Relaxed structures from a DFT study of N on Si's site at the Frank partial of interstitial type in Si (Fd-3m)

They can include metastable forms and reference structures, such as a clean host or a free molecule. Learned potentials proposed many of the starting structures, and made any amorphous part.

The defect in the dipole's cell (NSi623, charge +1), relaxed in r2SCAN:
624
Lattice="20.0514 -20.3168 -0.0005 20.2121 20.3168 -0.0013 0 0 15.3992" pbc="T T T"
Si 25.358 -12.389 0.021
Si 18.654 -9.762 0.018
Si 14.133 -9.167 0.003
Si 20.896 -9.009 0.038
Si 14.141 -6.78 0.042
Si 25.567 6.789 0.041
Si 18.796 9.021 0.039
Si 25.599 9.183 0.001
Si 21.046 9.772 0.017
Si 14.331 12.405 0.02
Si 25.368 -10.047 0.059
Si 27.65 -9.516 0.103
Si 27.649 -7.134 0.119
Si 20.924 -6.66 0.078
Si 29.913 -6.552 0.131
Si 23.2 -5.968 0.1
Si 16.374 -5.916 0.067
Si 23.243 -3.593 0.14
Si 16.389 -3.536 0.119
Si 11.809 -2.827 0.12
Si 18.662 -2.744 0.129
Si 21.036 2.749 0.128
Si 27.895 2.826 0.119
Si 23.315 3.532 0.117
Si 16.45 3.599 0.141
Si 23.331 5.914 0.066
Si 16.492 5.977 0.1
Si 9.772 6.564 0.133
Si 18.771 6.668 0.079
Si 12.037 7.144 0.12
Si 12.021 9.528 0.103
Si 14.31 10.061 0.059
Si 29.932 -4.154 0.175
Si 25.529 -2.883 0.167
Si 18.711 -0.371 0.192
Si 20.985 0.376 0.192
Si 14.168 2.876 0.169
Si 9.753 4.165 0.177
Si 25.519 -0.461 0.279
Si 14.183 0.443 0.281
Si 11.917 -0.307 0.426
Si 27.779 0.308 0.424
Si 8.298 -1.34 1.471
Si 31.388 1.353 1.469
Si 6.011 -1.135 1.596
Si 33.675 1.15 1.596
Si 35.846 -1.94 1.738
Si 33.735 -1.112 1.655
Si 5.952 1.127 1.654
Si 3.842 1.957 1.738
Si 37.81 1.984 1.73
Si 22.086 18.355 1.731
Si 19.749 -19.131 1.756
Si 17.559 -15.992 1.835
Si 6.386 -4.766 1.839
Si 8.506 -3.636 1.837
Si 31.188 3.649 1.838
Si 33.306 4.782 1.839
Si 22.129 16.012 1.834
Si 19.942 19.172 1.751
Si 24.113 -16.06 1.87
Si 19.752 -15.198 1.852
Si 13.082 -13.21 1.867
Si 26.438 -13.249 1.946
Si 19.756 -12.87 1.892
Si 15.265 -12.234 1.889
Si 21.989 -12.144 1.916
Si 15.288 -9.879 1.931
Si 10.848 -9.575 1.905
Si 10.868 -7.199 1.892
Si 33.326 -4.726 1.898
Si 35.623 -4.241 1.868
Si 6.357 4.742 1.9
Si 28.846 7.213 1.887
Si 22.199 9.032 1.944
Si 28.912 9.593 1.898
Si 24.43 9.89 1.92
Si 17.702 12.157 1.918
Si 24.433 12.248 1.884
Si 19.937 12.887 1.895
Si 26.618 13.225 1.864
Si 13.246 13.264 1.945
Si 19.934 15.22 1.851
Si 28.718 -10.436 2.04
Si 22.009 -9.812 1.956
Si 24.279 -9.179 1.987
Si 17.507 -9.023 1.99
Si 30.993 -7.488 2.041
Si 24.304 -6.817 2.022
Si 17.527 -6.67 1.994
Si 26.583 -6.198 2.048
Si 12.99 -6.045 1.977
Si 19.783 -5.885 2.007
Si 12.974 -3.61 2.041
Si 19.814 -3.522 2.05
Si 24.468 2.749 2.05
Si 19.882 3.527 2.049
Si 26.73 3.609 2.035
Si 19.914 5.892 2.007
Si 26.722 6.048 1.97
Si 13.105 6.204 2.046
Si 22.178 6.669 1.987
Si 15.384 6.827 2.021
Si 8.69 7.5 2.044
Si 15.403 9.192 1.984
Si 17.68 9.821 1.959
Si 10.938 10.449 2.037
Si 26.621 -3.79 2.083
Si 28.899 -3.146 2.135
Si 15.242 -2.777 2.066
Si 22.1 -2.788 2.067
Si 22.124 -0.411 2.125
Si 17.57 0.414 2.125
Si 17.594 2.793 2.068
Si 10.79 3.153 2.135
Si 13.07 3.793 2.081
Si 15.312 -0.369 2.186
Si 24.39 0.352 2.177
Si 28.814 -0.707 2.424
Si 10.879 0.712 2.425
Si 8.826 -0.071 3.334
Si 30.864 0.084 3.333
Si 5.03 -1.92 3.543
Si 34.652 1.942 3.543
Si 32.538 -1.579 3.579
Si 2.875 -1.147 3.646
Si 36.808 1.179 3.648
Si 7.154 1.596 3.573
Si 20.751 -18.309 3.689
Si 36.844 -1.136 3.663
Si 2.835 1.169 3.664
Si 18.929 18.361 3.678
Si 20.815 -15.955 3.796
Si 23.043 -15.26 3.799
Si 16.464 -15.225 3.766
Si 16.431 -12.905 3.811
Si 23.078 -12.95 3.836
Si 18.645 -12.102 3.821
Si 12.001 -10.236 3.84
Si 9.711 -6.542 3.802
Si 5.18 -4.211 3.753
Si 9.727 -4.152 3.787
Si 32.244 -3.866 3.821
Si 7.443 3.882 3.819
Si 29.969 4.165 3.789
Si 34.509 4.232 3.755
Si 29.991 6.556 3.803
Si 32.128 7.719 3.796
Si 27.747 10.251 3.814
Si 21.05 12.114 3.824
Si 27.787 12.615 3.794
Si 23.264 12.922 3.806
Si 16.612 12.962 3.84
Si 23.225 15.244 3.764
Si 16.642 15.277 3.796
Si 18.859 16.017 3.772
Si 25.353 -12.389 3.873
Si 25.325 -10.047 3.93
Si 14.189 -9.17 3.889
Si 20.896 -9.012 3.883
Si 14.147 -6.788 3.904
Si 20.919 -6.662 3.93
Si 23.195 -5.971 3.949
Si 23.327 5.912 3.916
Si 16.492 5.98 3.949
Si 18.772 6.67 3.928
Si 25.563 6.788 3.891
Si 18.797 9.022 3.887
Si 25.584 9.181 3.85
Si 21.047 9.773 3.865
Si 14.316 10.059 3.908
Si 14.332 12.403 3.87
Si 18.668 -9.775 3.956
Si 27.623 -9.516 3.967
Si 27.643 -7.136 3.971
Si 29.91 -6.554 3.982
Si 16.394 -5.976 3.953
Si 29.93 -4.156 4.026
Si 16.401 -3.57 3.996
Si 23.24 -3.596 3.99
Si 25.526 -2.887 4.017
Si 11.801 -2.819 3.97
Si 18.661 -2.748 3.98
Si 18.708 -0.373 4.043
Si 20.983 0.372 4.043
Si 21.034 2.747 3.979
Si 27.895 2.825 3.97
Si 14.165 2.888 4.016
Si 23.312 3.53 3.968
Si 16.45 3.602 3.989
Si 9.756 4.164 4.027
Si 9.774 6.562 3.982
Si 12.038 7.142 3.969
Si 12.03 9.526 3.953
Si 25.517 -0.464 4.129
Si 14.176 0.463 4.129
Si 11.915 -0.301 4.276
Si 27.777 0.305 4.274
Si 8.298 -1.339 5.322
Si 31.39 1.353 5.321
Si 6.011 -1.134 5.446
Si 33.738 -1.103 5.51
Si 5.954 1.127 5.503
Si 33.68 1.162 5.453
Si 19.746 -19.138 5.6
Si 35.845 -1.94 5.588
Si 3.845 1.96 5.587
Si 37.814 1.992 5.584
Si 22.087 18.354 5.58
Si 19.941 19.166 5.598
Si 24.116 -16.057 5.719
Si 17.562 -15.98 5.687
Si 19.731 -15.138 5.739
Si 13.077 -13.213 5.72
Si 15.26 -12.239 5.741
Si 10.817 -9.574 5.739
Si 10.858 -7.197 5.737
Si 6.384 -4.765 5.688
Si 33.327 -4.728 5.746
Si 35.623 -4.241 5.718
Si 8.503 -3.635 5.688
Si 31.189 3.648 5.692
Si 6.361 4.741 5.747
Si 33.309 4.782 5.692
Si 28.839 7.211 5.735
Si 28.892 9.591 5.738
Si 24.431 12.248 5.735
Si 19.938 12.887 5.745
Si 26.614 13.226 5.714
Si 19.935 15.219 5.702
Si 22.13 16.012 5.683
Si 26.439 -13.25 5.795
Si 19.73 -12.775 5.784
Si 21.987 -12.15 5.763
Si 15.353 -9.895 5.843
Si 21.904 -9.826 5.843
Si 12.98 -6.037 5.822
Si 26.718 6.045 5.819
Si 22.177 6.67 5.837
Si 22.196 9.033 5.795
Si 15.406 9.192 5.835
Si 17.683 9.821 5.81
Si 24.426 9.89 5.773
Si 17.704 12.157 5.768
Si 13.248 13.263 5.794
Si 28.727 -10.437 5.883
Si 24.214 -9.183 5.872
Si 30.995 -7.489 5.89
Si 24.287 -6.828 5.873
Si 17.562 -6.732 5.911
Si 26.573 -6.208 5.9
Si 19.779 -5.879 5.856
Si 26.611 -3.801 5.934
Si 12.968 -3.601 5.886
Si 19.811 -3.516 5.902
Si 22.095 -2.794 5.918
Si 15.229 -2.748 5.901
Si 24.465 2.745 5.9
Si 17.593 2.797 5.917
Si 19.881 3.529 5.899
Si 26.725 3.606 5.884
Si 13.07 3.796 5.933
Si 19.914 5.894 5.856
Si 13.106 6.206 5.897
Si 15.386 6.828 5.871
Si 8.691 7.499 5.893
Si 10.945 10.448 5.881
Si 28.892 -3.152 5.987
Si 22.122 -0.416 5.976
Si 15.306 -0.349 6.026
Si 24.387 0.347 6.027
Si 17.569 0.42 5.974
Si 10.791 3.155 5.986
Si 17.661 -9.13 6.061
Si 28.809 -0.713 6.272
Si 10.877 0.715 6.275
Si 8.826 -0.07 7.184
Si 30.86 0.08 7.18
Si 5.032 -1.922 7.393
Si 32.534 -1.583 7.424
Si 7.154 1.597 7.423
Si 34.667 1.973 7.394
Si 20.755 -18.327 7.527
Si 2.877 -1.151 7.496
Si 36.844 -1.137 7.511
Si 2.841 1.164 7.511
Si 36.809 1.178 7.495
Si 18.93 18.361 7.527
Si 20.827 -15.981 7.622
Si 23.047 -15.257 7.646
Si 16.508 -15.166 7.615
Si 5.18 -4.212 7.604
Si 9.726 -4.151 7.637
Si 29.961 4.161 7.636
Si 34.539 4.274 7.604
Si 32.117 7.716 7.644
Si 27.785 12.616 7.644
Si 23.225 15.245 7.614
Si 16.643 15.277 7.645
Si 18.859 16.017 7.622
Si 23.073 -12.945 7.691
Si 16.473 -12.813 7.659
Si 25.352 -12.392 7.72
Si 18.641 -11.771 7.683
Si 11.953 -10.238 7.665
N 18.639 -9.788 7.713
Si 14.113 -9.171 7.701
Si 20.581 -9.123 7.735
Si 14.137 -6.78 7.742
Si 9.709 -6.541 7.652
Si 32.244 -3.869 7.667
Si 7.444 3.882 7.669
Si 29.983 6.552 7.65
Si 25.562 6.788 7.741
Si 18.797 9.022 7.738
Si 25.584 9.181 7.701
Si 21.046 9.773 7.717
Si 27.747 10.251 7.665
Si 21.05 12.114 7.675
Si 14.333 12.403 7.719
Si 23.263 12.923 7.656
Si 16.613 12.962 7.69
Si 25.352 -10.05 7.759
Si 27.642 -9.517 7.803
Si 27.646 -7.137 7.819
Si 20.83 -6.74 7.778
Si 29.912 -6.554 7.83
Si 23.149 -6.042 7.799
Si 16.367 -5.898 7.768
Si 23.203 -3.641 7.84
Si 16.384 -3.518 7.82
Si 11.799 -2.817 7.82
Si 18.658 -2.736 7.828
Si 21.034 2.75 7.828
Si 27.888 2.817 7.819
Si 23.312 3.531 7.817
Si 16.45 3.603 7.84
Si 23.327 5.913 7.766
Si 16.493 5.98 7.8
Si 9.774 6.562 7.832
Si 18.772 6.67 7.778
Si 12.039 7.143 7.819
Si 12.031 9.527 7.802
Si 14.317 10.059 7.758
Si 29.931 -4.157 7.875
Si 25.501 -2.918 7.867
Si 18.709 -0.364 7.892
Si 20.984 0.377 7.892
Si 14.165 2.889 7.868
Si 9.757 4.164 7.877
Si 25.502 -0.484 7.978
Si 14.175 0.464 7.98
Si 11.914 -0.299 8.126
Si 27.766 0.291 8.123
Si 8.298 -1.339 9.172
Si 31.387 1.352 9.166
Si 6.01 -1.134 9.296
Si 33.737 -1.102 9.349
Si 33.678 1.163 9.288
Si 19.746 -19.136 9.446
Si 17.659 -9.131 9.383
Si 35.844 -1.94 9.435
Si 5.954 1.128 9.353
Si 3.844 1.961 9.436
Si 37.814 1.993 9.427
Si 22.087 18.355 9.43
Si 19.941 19.167 9.447
Si 17.56 -15.979 9.532
Si 19.729 -15.135 9.512
Si 6.384 -4.764 9.54
Si 8.503 -3.635 9.539
Si 31.191 3.647 9.533
Si 33.311 4.782 9.535
Si 22.13 16.012 9.534
Si 24.116 -16.057 9.567
Si 26.439 -13.25 9.644
Si 13.077 -13.213 9.562
Si 19.732 -12.772 9.565
Si 15.261 -12.241 9.583
Si 21.989 -12.148 9.625
Si 15.352 -9.897 9.552
Si 21.906 -9.824 9.625
Si 10.818 -9.574 9.59
Si 10.858 -7.197 9.586
Si 17.562 -6.733 9.616
Si 33.328 -4.728 9.595
Si 35.623 -4.241 9.566
Si 6.361 4.741 9.597
Si 28.839 7.211 9.586
Si 22.196 9.033 9.646
Si 28.893 9.591 9.59
Si 24.426 9.89 9.624
Si 17.704 12.157 9.618
Si 24.431 12.248 9.586
Si 19.939 12.887 9.596
Si 26.614 13.226 9.565
Si 13.248 13.262 9.643
Si 19.935 15.219 9.552
Si 28.728 -10.437 9.73
Si 24.217 -9.182 9.651
Si 30.995 -7.49 9.74
Si 24.288 -6.828 9.719
Si 26.573 -6.208 9.744
Si 12.98 -6.037 9.668
Si 19.778 -5.881 9.707
Si 12.968 -3.601 9.734
Si 19.81 -3.517 9.747
Si 24.466 2.745 9.748
Si 19.881 3.529 9.749
Si 26.726 3.606 9.734
Si 19.914 5.894 9.707
Si 26.718 6.045 9.669
Si 13.106 6.206 9.748
Si 22.177 6.67 9.687
Si 15.386 6.828 9.722
Si 8.691 7.499 9.741
Si 15.406 9.192 9.685
Si 17.683 9.821 9.661
Si 10.946 10.447 9.73
Si 26.612 -3.801 9.782
Si 28.892 -3.152 9.833
Si 22.094 -2.795 9.767
Si 15.229 -2.747 9.751
Si 22.122 -0.415 9.822
Si 17.569 0.42 9.825
Si 17.593 2.797 9.768
Si 10.791 3.155 9.837
Si 13.07 3.797 9.784
Si 15.305 -0.349 9.879
Si 24.387 0.347 9.875
Si 28.81 -0.713 10.122
Si 10.877 0.715 10.126
Si 8.825 -0.07 11.035
Si 30.862 0.081 11.028
Si 5.03 -1.919 11.243
Si 34.651 1.942 11.241
Si 32.537 -1.58 11.27
Si 2.875 -1.146 11.345
Si 36.807 1.179 11.341
Si 7.153 1.597 11.273
Si 20.751 -18.304 11.364
Si 20.813 -15.948 11.446
Si 36.844 -1.135 11.358
Si 2.834 1.172 11.359
Si 18.929 18.361 11.376
Si 23.043 -15.258 11.492
Si 16.464 -15.225 11.466
Si 16.43 -12.905 11.506
Si 23.08 -12.948 11.547
Si 18.644 -12.103 11.534
Si 12.004 -10.235 11.49
Si 18.669 -9.774 11.478
Si 14.192 -9.168 11.515
Si 9.711 -6.541 11.502
Si 5.18 -4.21 11.455
Si 9.727 -4.151 11.487
Si 32.244 -3.867 11.514
Si 7.443 3.882 11.519
Si 29.969 4.165 11.483
Si 34.509 4.232 11.453
Si 29.991 6.557 11.498
Si 32.129 7.72 11.491
Si 27.748 10.251 11.516
Si 21.05 12.114 11.525
Si 27.787 12.615 11.494
Si 23.264 12.922 11.507
Si 16.612 12.962 11.54
Si 23.225 15.245 11.464
Si 16.642 15.277 11.495
Si 18.859 16.018 11.472
Si 25.355 -12.389 11.568
Si 25.329 -10.047 11.588
Si 27.626 -9.516 11.639
Si 20.898 -9.013 11.592
Si 14.149 -6.787 11.579
Si 20.919 -6.663 11.626
Si 16.394 -5.97 11.581
Si 23.195 -5.972 11.649
Si 16.399 -3.566 11.643
Si 23.328 5.912 11.616
Si 18.772 6.67 11.629
Si 25.563 6.788 11.591
Si 18.797 9.022 11.59
Si 25.585 9.181 11.552
Si 21.047 9.773 11.569
Si 14.316 10.059 11.608
Si 14.332 12.403 11.569
Si 27.644 -7.136 11.666
Si 29.91 -6.554 11.678
Si 29.931 -4.156 11.723
Si 23.24 -3.596 11.689
Si 25.526 -2.887 11.716
Si 11.801 -2.819 11.67
Si 18.66 -2.747 11.676
Si 18.708 -0.372 11.74
Si 20.983 0.373 11.74
Si 21.034 2.747 11.677
Si 27.896 2.825 11.667
Si 14.165 2.889 11.719
Si 23.313 3.53 11.666
Si 16.45 3.603 11.691
Si 9.756 4.164 11.727
Si 16.492 5.98 11.65
Si 9.774 6.562 11.682
Si 12.039 7.142 11.67
Si 12.031 9.526 11.652
Si 25.517 -0.464 11.828
Si 14.175 0.464 11.831
Si 11.914 -0.3 11.976
Si 27.777 0.305 11.972
Si 8.299 -1.339 13.022
Si 31.386 1.352 13.017
Si 6.011 -1.134 13.146
Si 33.674 1.15 13.144
Si 33.735 -1.112 13.203
Si 5.952 1.127 13.202
Si 19.749 -19.128 13.289
Si 35.845 -1.94 13.284
Si 3.842 1.958 13.286
Si 37.81 1.984 13.279
Si 22.086 18.355 13.279
Si 19.943 19.173 13.293
Si 24.112 -16.059 13.416
Si 17.559 -15.992 13.385
Si 19.752 -15.197 13.402
Si 13.082 -13.21 13.415
Si 15.265 -12.235 13.436
Si 10.85 -9.574 13.424
Si 10.868 -7.198 13.432
Si 6.386 -4.765 13.389
Si 33.326 -4.726 13.444
Si 35.623 -4.24 13.416
Si 8.506 -3.636 13.39
Si 31.188 3.648 13.387
Si 6.356 4.742 13.444
Si 33.305 4.781 13.388
Si 28.847 7.213 13.433
Si 28.914 9.593 13.429
Si 24.434 12.248 13.436
Si 19.937 12.888 13.446
Si 26.618 13.225 13.415
Si 19.934 15.22 13.402
Si 22.129 16.013 13.383
Si 26.439 -13.249 13.493
Si 19.757 -12.87 13.454
Si 21.989 -12.144 13.472
Si 15.288 -9.879 13.468
Si 22.009 -9.812 13.514
Si 24.279 -9.179 13.534
Si 17.507 -9.022 13.452
Si 17.526 -6.669 13.531
Si 12.991 -6.044 13.513
Si 26.722 6.048 13.518
Si 22.178 6.669 13.537
Si 22.199 9.032 13.497
Si 15.403 9.192 13.537
Si 17.68 9.821 13.511
Si 24.431 9.89 13.476
Si 17.702 12.158 13.468
Si 13.246 13.264 13.492
Si 28.72 -10.436 13.573
Si 30.993 -7.488 13.589
Si 24.304 -6.817 13.57
Si 26.583 -6.198 13.596
Si 19.782 -5.885 13.555
Si 26.621 -3.791 13.632
Si 12.975 -3.609 13.579
Si 19.814 -3.522 13.598
Si 15.241 -2.773 13.587
Si 22.1 -2.788 13.617
Si 24.468 2.749 13.598
Si 17.594 2.793 13.617
Si 19.882 3.527 13.598
Si 26.73 3.609 13.582
Si 13.07 3.793 13.636
Si 19.915 5.892 13.557
Si 13.105 6.205 13.599
Si 15.385 6.827 13.572
Si 8.691 7.5 13.59
Si 10.94 10.448 13.576
Si 28.899 -3.146 13.684
Si 15.311 -0.366 13.719
Si 22.124 -0.411 13.673
Si 17.57 0.414 13.673
Si 24.39 0.352 13.725
Si 10.79 3.154 13.688
Si 28.813 -0.708 13.973
Si 10.879 0.713 13.977
Si 8.825 -0.068 14.885
Si 30.863 0.082 14.881
Si 5.034 -1.925 15.093
Si 32.535 -1.583 15.124
Si 7.151 1.598 15.123
Si 34.651 1.941 15.091
Si 20.758 -18.337 15.227
Si 2.879 -1.155 15.195
Si 36.843 -1.139 15.21
Si 2.843 1.158 15.211
Si 36.806 1.174 15.194
Si 18.932 18.369 15.226
Si 20.832 -15.997 15.322
Si 23.047 -15.261 15.345
Si 16.463 -15.228 15.315
Si 5.182 -4.214 15.304
Si 9.733 -4.156 15.336
Si 29.966 4.166 15.335
Si 34.508 4.23 15.304
Si 32.127 7.719 15.344
Si 27.794 12.616 15.344
Si 23.225 15.245 15.314
Si 16.643 15.28 15.345
Si 18.86 16.023 15.322
Si 16.43 -12.908 15.358
Si 23.081 -12.949 15.391
Si 18.64 -12.097 15.376
Si 11.973 -10.234 15.366
Si 9.721 -6.546 15.352
Si 32.245 -3.869 15.367
Si 7.439 3.884 15.368
Si 29.991 6.557 15.35
Si 27.771 10.252 15.364
Si 21.05 12.114 15.374
Si 23.263 12.923 15.356
Si 16.612 12.964 15.39
